Relaxed structures from a DFT study of the etch step O2(g) → O (on 1 Ir) + O (on 3 Ir) (O2 breaking its O-O bond) on bare Ir(111)

They can include metastable forms and reference structures, such as a clean host or a free molecule. Learned potentials proposed many of the starting structures, and made any amorphous part.

A slab (Ir64O2), relaxed in r2SCAN+rVV10 with the first 32 atoms held:
66
Lattice="10.8437 0 0 -5.4218 9.3909 0 0 0 22.5" pbc="T T F"
Ir 0 1.565 6
Ir 2.711 1.565 6
Ir 5.422 1.565 6
Ir 8.133 1.565 6
Ir -1.355 3.913 6
Ir 1.355 3.913 6
Ir 4.066 3.913 6
Ir 6.777 3.913 6
Ir -2.711 6.261 6
Ir 0 6.261 6
Ir 2.711 6.261 6
Ir 5.422 6.261 6
Ir -4.066 8.608 6
Ir -1.355 8.608 6
Ir 1.355 8.608 6
Ir 4.066 8.608 6
Ir 1.355 0.783 8.213
Ir 4.066 0.783 8.213
Ir 6.777 0.783 8.213
Ir 9.488 0.783 8.213
Ir 0 3.13 8.213
Ir 2.711 3.13 8.213
Ir 5.422 3.13 8.213
Ir 8.133 3.13 8.213
Ir -1.356 5.478 8.213
Ir 1.355 5.478 8.213
Ir 4.066 5.478 8.213
Ir 6.777 5.478 8.213
Ir -2.711 7.826 8.213
Ir 0 7.826 8.213
Ir 2.711 7.826 8.213
Ir 5.422 7.826 8.213
Ir 0.004 0.008 10.383
Ir 4.063 2.347 10.393
Ir 6.772 2.343 10.388
Ir -1.35 2.352 10.384
Ir 1.356 2.351 10.393
Ir -0.007 4.721 10.427
Ir 2.707 4.699 10.393
Ir 5.416 4.694 10.387
Ir 8.132 4.693 10.383
Ir -4.07 7.05 10.385
Ir -1.365 7.038 10.387
Ir 1.327 7.03 10.42
Ir 4.058 7.046 10.386
Ir -2.693 9.376 10.427
Ir -0.029 9.377 10.42
Ir 2.7 9.388 10.379
Ir -2.772 6.227 12.542
Ir 1.42 8.646 12.545
Ir 0.003 1.566 12.567
Ir 2.708 1.578 12.57
Ir 5.427 1.582 12.57
Ir 8.145 1.573 12.563
Ir -1.362 3.906 12.564
Ir 1.365 3.905 12.57
Ir 4.069 3.914 12.572
Ir 6.776 3.904 12.565
Ir 2.73 6.257 12.569
Ir 5.413 6.265 12.564
Ir -4.074 8.606 12.565
Ir 4.079 8.614 12.562
Ir 0.003 6.281 12.678
Ir -1.333 8.6 12.677
O -0.323 6.836 14.531
O -1.019 8.039 14.531

A slab (Ir64O2), relaxed in r2SCAN+rVV10 with the first 32 atoms held:
66
Lattice="10.8437 0 0 -5.4218 9.3909 0 0 0 22.5" pbc="T T F"
Ir 0 1.565 6
Ir 2.711 1.565 6
Ir 5.422 1.565 6
Ir 8.133 1.565 6
Ir -1.355 3.913 6
Ir 1.355 3.913 6
Ir 4.066 3.913 6
Ir 6.777 3.913 6
Ir -2.711 6.261 6
Ir 0 6.261 6
Ir 2.711 6.261 6
Ir 5.422 6.261 6
Ir -4.066 8.608 6
Ir -1.355 8.608 6
Ir 1.355 8.608 6
Ir 4.066 8.608 6
Ir 1.355 0.783 8.213
Ir 4.066 0.783 8.213
Ir 6.777 0.783 8.213
Ir 9.488 0.783 8.213
Ir 0 3.13 8.213
Ir 2.711 3.13 8.213
Ir 5.422 3.13 8.213
Ir 8.133 3.13 8.213
Ir -1.356 5.478 8.213
Ir 1.355 5.478 8.213
Ir 4.066 5.478 8.213
Ir 6.777 5.478 8.213
Ir -2.711 7.826 8.213
Ir 0 7.826 8.213
Ir 2.711 7.826 8.213
Ir 5.422 7.826 8.213
Ir -0.003 0.003 10.379
Ir 5.419 0.001 10.391
Ir 1.351 2.35 10.394
Ir 4.063 2.348 10.391
Ir 6.774 2.348 10.392
Ir 9.486 2.349 10.394
Ir -2.693 4.685 10.419
Ir -0.001 4.687 10.367
Ir 2.688 4.686 10.419
Ir 5.42 4.693 10.392
Ir -4.061 7.038 10.381
Ir -1.337 7.031 10.419
Ir 1.332 7.032 10.418
Ir 4.055 7.038 10.381
Ir -2.709 9.386 10.39
Ir 2.704 9.387 10.392
Ir 0 1.52 12.552
Ir 2.718 1.559 12.568
Ir 5.421 1.569 12.573
Ir 8.125 1.558 12.568
Ir -1.348 3.917 12.626
Ir 1.349 3.915 12.628
Ir 4.067 3.909 12.568
Ir 6.777 3.909 12.568
Ir -2.744 6.269 12.56
Ir 0.001 6.308 12.636
Ir 2.745 6.269 12.561
Ir 5.423 6.266 12.566
Ir -4.07 8.604 12.564
Ir -1.37 8.633 12.569
Ir 1.369 8.634 12.569
Ir 4.072 8.604 12.563
O 0.002 4.193 14.259
O 0.002 5.619 14.482
